Relaxed point defects in InAs2O6 (P21/c)

Each is one defect in a periodic cell, named by the atoms that it adds and removes. Nearby atoms may have rearranged, and its site needn't be the most stable one. Unless it was free, the lattice is the bulk crystal's, which may come from another functional.

One O vacancy (As32In16O95), relaxed in HSE06:
143
Lattice="8.7678 -8.0108 -0.0008 8.7678 8.0108 -0.0008 -0.0014 0 15.1837" pbc="T T T"
O 9.855 -2.019 0.211
O 9.845 6.013 0.232
O 6.011 -3.353 0.51
O 14.847 -0.585 0.509
O 6.046 -0.546 0.497
O 6.045 4.633 0.485
O 12.449 -1.985 0.818
O 3.665 -1.931 0.878
As 14.124 -1.98 1.041
As 5.353 -1.939 1.062
In 11.016 -3.628 1.298
In 2.137 -0.385 1.307
In 10.938 -0.39 1.254
In 10.991 4.411 1.293
As 8.339 -5.959 1.373
As 8.357 2.034 1.357
O 9.156 -7.369 1.718
O 9.18 -4.574 1.694
O 9.153 0.613 1.669
O 9.214 3.407 1.717
O 6.931 1.989 2.293
O 6.947 -5.991 2.371
O 12.161 -4.764 2.595
O 12.197 0.628 2.572
O 12.252 3.427 2.635
O 10.63 -1.999 2.764
O 14.289 -2.021 2.75
O 5.509 -1.918 2.771
O 10.631 6.072 2.803
As 3.332 1.698 3.297
O 8.016 -2.117 3.408
O 8.014 5.936 3.404
As 12.34 2 3.484
As 6.273 2.812 3.748
As 6.55 -5.035 3.838
As 6.652 -1.032 3.844
As 15.364 -1.034 3.788
O 5.008 1.57 3.886
As 9.59 -2.04 4.097
As 9.565 6.006 4.132
O 13.905 1.93 4.19
O 2.542 1.92 4.837
O 7.458 1.956 4.82
O 11.305 1.978 4.818
O 7.633 -6.03 4.859
O 9.761 -3.44 4.956
O 0.861 -0.622 5.039
O 9.642 -0.639 4.985
O 9.763 4.588 4.951
O 6.2 -2.048 5.25
O 14.978 -1.996 5.242
O 3.9 -0.707 5.844
O 12.836 -3.465 5.931
O 12.678 -0.671 5.865
O 4.036 -3.488 5.963
As 4.797 -2.041 6.243
As 13.576 -2.015 6.234
In 11.026 -4.449 6.268
In 2.177 0.383 6.34
In 10.911 0.369 6.309
In 10.965 3.588 6.328
As 7.742 2.012 6.509
As 7.814 -5.995 6.571
O 9.428 2.003 6.679
O 9.484 -6.001 6.807
O 7.084 -4.602 7.096
O 7.084 0.611 7.106
O 15.883 0.617 7.118
O 7.069 3.411 7.089
O 3.342 1.962 7.4
O 12.04 1.959 7.388
O 5.435 -1.982 7.81
O 14.217 -1.977 7.801
O 10.464 -3.396 8.013
O 1.658 -0.613 8.102
O 10.384 -0.598 8.076
O 10.435 4.599 8.079
O 8.051 -2.024 8.408
O 8.056 6.004 8.419
As 9.734 -2.031 8.6
As 9.732 5.993 8.638
In 6.556 4.405 8.848
In 6.546 -3.609 8.851
In 6.601 -0.39 8.863
In 15.357 -0.385 8.865
As 12.715 1.995 8.94
As 3.977 2 8.965
O 13.506 3.422 9.224
O 4.837 0.634 9.345
O 13.577 0.628 9.304
O 4.759 3.43 9.268
O 2.584 2.03 9.972
O 11.334 2.026 9.96
O 7.784 -4.611 10.201
O 7.869 0.601 10.205
O 16.615 0.602 10.22
O 7.809 3.403 10.185
O 9.923 -2.015 10.31
O 9.911 6.014 10.349
O 6.231 -1.999 10.365
O 14.999 -1.996 10.359
O 3.637 -1.927 11.018
O 12.404 -1.931 11.011
As 7.945 -5.998 11.087
As 7.959 2.012 11.069
As 10.989 -2.972 11.381
As 2.159 1.029 11.392
As 10.949 1.051 11.411
As 10.989 5.057 11.409
As 5.21 -1.986 11.712
As 13.974 -1.991 11.704
O 9.52 -5.937 11.775
O 9.523 2.072 11.78
O 6.926 -5.99 12.437
O 6.929 2.024 12.412
O 12.013 2.059 12.449
O 3.241 1.966 12.473
O 5.292 -3.388 12.595
O 5.37 -0.595 12.594
O 14.135 -0.598 12.584
O 5.302 4.618 12.584
O 10.573 -1.977 12.812
O 10.597 6.068 12.844
O 8.327 -3.366 13.486
O 8.408 -0.572 13.542
O 8.347 4.677 13.469
O 8.424 7.477 13.567
As 9.197 -1.999 13.837
As 9.203 6.042 13.845
In 6.556 -4.372 13.938
In 6.62 0.426 13.919
In 15.362 0.414 13.932
In 6.586 3.64 13.916
As 3.445 2.031 14.172
As 12.193 2.023 14.156
O 5.122 2.031 14.372
O 13.87 2.016 14.381
O 11.515 -4.566 14.671
O 11.468 0.632 14.689
O 11.53 3.436 14.714
O 2.776 0.662 14.836
O 7.699 -5.974 14.993
O 7.746 2.052 14.956
